Crystal record: ErAlB2O6 (R-3)

This crystal was modelled from LuAlB2O6 (R-3; itself a constructed crystal) by replacing Lu by Er.

VASP relaxed the cell in PBEsol, with PBE PAW potentials (B, O, Al, Er), a 520 eV cutoff, Gaussian smearing of 0.02 eV. That geometry also served for PBEsol+SOC (VASP). A copy was also relaxed with the hybrid HSE06 (VASP).

Computing times, on virtual CPUs of a shared Intel Xeon server
Method | k-points | One run
PBEsol (VASP) | 7×7×7 | 4.5 min on 12 CPUs
PBEsol+SOC (VASP) | 7×7×7 | 34 min on 8 CPUs
MGGAC (VASP) | 7×7×7 | 39 min on 4 CPUs
r2SCANh (VASP) | 3×3×3 | 35 min on 16 CPUs
HSE06 (VASP) | 3×3×3 | 9.6 min on 16 CPUs
One run is the wall time to compute the 10-atom cell from scratch, at fixed geometry with those k-points, plus any analysis of its bands, orbitals and charges, which differs between methods. Semilocal runs correct the energies, forces and stresses of r2SCANh (VASP) and HSE06 (VASP) for a coarse k-mesh, and a single run's time leaves them out.

PBEsol: Without U the 4f levels lie too near the Fermi level. HSE06: An open 4f shell can settle in one of several states. PBEsol+SOC: Without U the 4f levels lie too near the Fermi level; the spins' axis needn't be the easy one; such a functional's orbital moments tend to be too small, by 30 to 50% in metallic Fe and Co and several times over in CoO; the orbital moments and any gap depend on which of an open shell's states the run finds, which needn't be the lowest. The HSE06 k-mesh is coarse, which can put its gap about 0.05 eV off. The spins were started parallel, and another order may lie lower.

data_ErAlB2O6
_symmetry_space_group_name_H-M 'R-3'
_symmetry_Int_Tables_number 148
_cell_length_a 4.69
_cell_length_b 4.69
_cell_length_c 15.212
_cell_angle_alpha 90
_cell_angle_beta 90
_cell_angle_gamma 120
loop_
_atom_site_label
_atom_site_fract_x
_atom_site_fract_y
_atom_site_fract_z
B1 0 0 0.2376
O1 0.0379 0.3115 0.2408
Al1 0 0 0.5
Er1 0 0 0

At 0 K, the machine-learned potential SevenNet-0 finds no imaginary vibration in a supercell of 80 atoms.

Property | PBEsol | HSE06 | PBEsol+SOC
Band gap (eV) | 0.65 | 6.15 | 0.50
Formation energy (eV/atom) | −2.955 | n/a | n/a
Spin moment per atom (μB) | 0.30 | 0.30 | 0.29
Volume per atom (Å³) | 9.66 | 9.68 | n/a
Bulk modulus (GPa) | 176 | n/a | n/a

In PBEsol the valence edge is mainly Er f; the conduction edge is mainly Er f.